Relaxed surfaces of ScRhO3 (R3c)

Miller indices refer to the conventional cell with roughly a = 5.2 Å, c = 13.9 Å. A slab's termination, or an adsorbate's site, needn't be the most stable one. Unless it was free, the lattice is the bulk crystal's, which may come from another functional.

A (01-12) slab (18 O, 6 Rh and 6 Sc atoms), relaxed in r2SCAN+rVV10 with the first 10 atoms held:
30
Lattice="5.1901 0 0 0 5.5869 0 0 0 24.7971" pbc="T T F"
O 1.846 2.778 11.244
O 0.749 5.572 11.244
Sc 2.595 0.774 11.619
Sc 0 3.567 11.619
O 4.175 2.006 12.458
O 3.61 4.8 12.458
Rh 0 0.356 13.129
Rh 2.595 3.149 13.129
O 1.764 1.311 13.553
O 0.831 4.104 13.553
O 3.298 2.354 7.399
O 4.487 5.147 7.399
Sc 2.765 0.425 7.9
Sc 5.02 3.218 7.9
O 1.007 1.618 8.56
O 1.588 4.411 8.56
Rh 2.571 2.759 9.297
Rh 0.024 5.552 9.297
O 3.442 0.923 9.745
O 4.343 3.717 9.745
O 4.424 0.336 14.978
O 3.361 3.13 14.978
Sc 2.56 1.111 15.498
Sc 0.035 3.904 15.498
O 1.037 2.357 16.232
O 1.558 5.151 16.232
Rh 5.086 0.735 16.812
Rh 2.699 3.529 16.812
O 3.46 1.741 17.291
O 4.325 4.534 17.291

A (11-20) slab (24 O, 8 Rh and 8 Sc atoms), relaxed in r2SCAN+rVV10:
40
Lattice="5.5869 0 0 0.7653 7.5872 0 0 0 24.7151" pbc="T T F"
O 5.277 7.121 7.542
O 1.323 4.185 7.725
O 2.828 1.909 7.781
Sc 0.85 2.281 8.425
Rh 2.926 0.059 8.488
Sc 1.063 6.078 8.461
Rh 3.096 3.741 8.573
O 3.136 5.706 9.171
O 0.944 0.422 9.293
O 4.829 3.057 9.479
O 1.98 3.057 10.07
O 3.648 0.368 10.294
O 5.906 5.669 10.309
Sc 3.862 6.02 11.029
Rh 6.299 7.548 11.048
Sc 3.613 2.252 11.075
Rh 5.94 3.763 11.054
O 5.586 1.87 11.815
O 4.099 4.178 11.884
O 2.335 6.862 12.089
O 5.129 6.862 12.626
O 1.306 4.178 12.831
O 2.792 1.87 12.901
Sc 0.82 2.252 13.641
Rh 3.146 3.763 13.661
Sc 1.069 6.02 13.686
Rh 3.505 7.548 13.667
O 0.854 0.368 14.422
O 3.112 5.669 14.406
O 4.774 3.057 14.645
O 2.036 3.057 15.236
O 3.737 0.422 15.422
O 5.929 5.706 15.544
Rh 5.889 3.741 16.142
Rh 0.132 0.059 16.227
Sc 3.643 2.281 16.291
Sc 3.857 6.078 16.254
O 5.622 1.909 16.934
O 4.116 4.185 16.99
O 2.484 7.121 17.173

A (0001) slab (18 O, 6 Rh and 6 Sc atoms), relaxed in r2SCAN+rVV10 with the first 12 atoms held:
30
Lattice="5.1901 0 0 -2.5951 4.4948 0 0 0 28.589" pbc="T T F"
Sc 0 0 11.708
Rh 0 2.997 12.165
O 0.749 1.392 13.199
O -1.764 3.15 13.199
O 1.015 4.448 13.199
Sc 2.595 1.498 14.066
Rh 0 0 14.523
O 1.764 0.153 15.557
O 4.175 1.451 15.557
O 1.846 2.89 15.557
Sc 0 2.997 16.424
Rh 2.595 1.498 16.881
Rh 0 0 8.046
O 3.363 0.164 8.451
O 1.056 1.501 8.451
O 3.367 2.83 8.451
Sc 0 2.997 9.399
Rh 2.595 1.498 9.744
O -0.835 1.641 10.821
O 1.592 2.951 10.821
O -0.757 4.398 10.821
O 0.91 1.578 17.98
O -1.683 2.917 17.98
O 0.773 4.494 17.98
Sc 0 0 19.109
Rh 0 2.997 19.174
Sc 2.595 1.498 19.882
O -0.691 1.504 20.266
O 1.638 3.145 20.266
O -0.947 4.341 20.266

A (11-23) slab (30 O, 10 Rh and 10 Sc atoms), relaxed in r2SCAN+rVV10 with the first 15 atoms held:
50
Lattice="5.5869 0 0 2.4108 8.6603 0 0 0 26.0472" pbc="T T F"
O 4.8 0.06 10.95
O 5.572 3.164 11.111
Sc 3.567 3.673 11.777
Rh 3.149 0.679 11.997
O 1.311 1.239 12.743
Sc 6.361 6.006 12.913
O 2.778 6.843 12.904
O 2.006 4.217 12.976
Rh 5.943 3.011 13.134
O 4.104 2.078 13.152
O 4.8 4.725 13.224
O 5.572 7.829 13.385
Sc 3.567 8.338 14.05
Rh 3.149 5.344 14.271
O 6.897 5.905 15.017
Rh 5.608 0.313 7.947
O 3.738 0.641 8.25
O 5.236 6.161 8.33
O 4.423 3.572 8.421
Sc 3.346 5.353 8.509
O 1.015 1.67 8.694
Rh 2.847 2.414 8.653
O 1.766 4.138 8.715
O 2.436 7.219 8.79
Sc 5.942 7.6 9.486
Rh 5.64 4.646 9.663
O 3.795 5.257 10.492
O 2.76 2.183 10.635
Sc 0.741 1.359 10.715
O 4.418 8.226 10.686
O 6.552 6.063 10.86
Rh 2.772 7.019 10.857
O 5.194 0.217 15.234
Sc 4.026 2.029 15.194
O 5.984 2.907 15.202
O 2.435 0.761 15.44
O 4.117 6.741 15.399
Rh 5.951 7.69 15.369
O 3.128 3.831 15.577
Rh 0.829 1.385 16.519
Sc 6.691 4.45 16.6
O 4.566 1.923 17.322
Sc 4.075 6.639 17.399
O 6.014 7.492 17.391
Rh 3.545 3.703 17.491
O 1.766 2.737 17.646
O 5.114 4.915 17.68
O 2.526 5.393 17.745
O 3.321 8.49 17.988
Sc 4.628 0.185 18.198
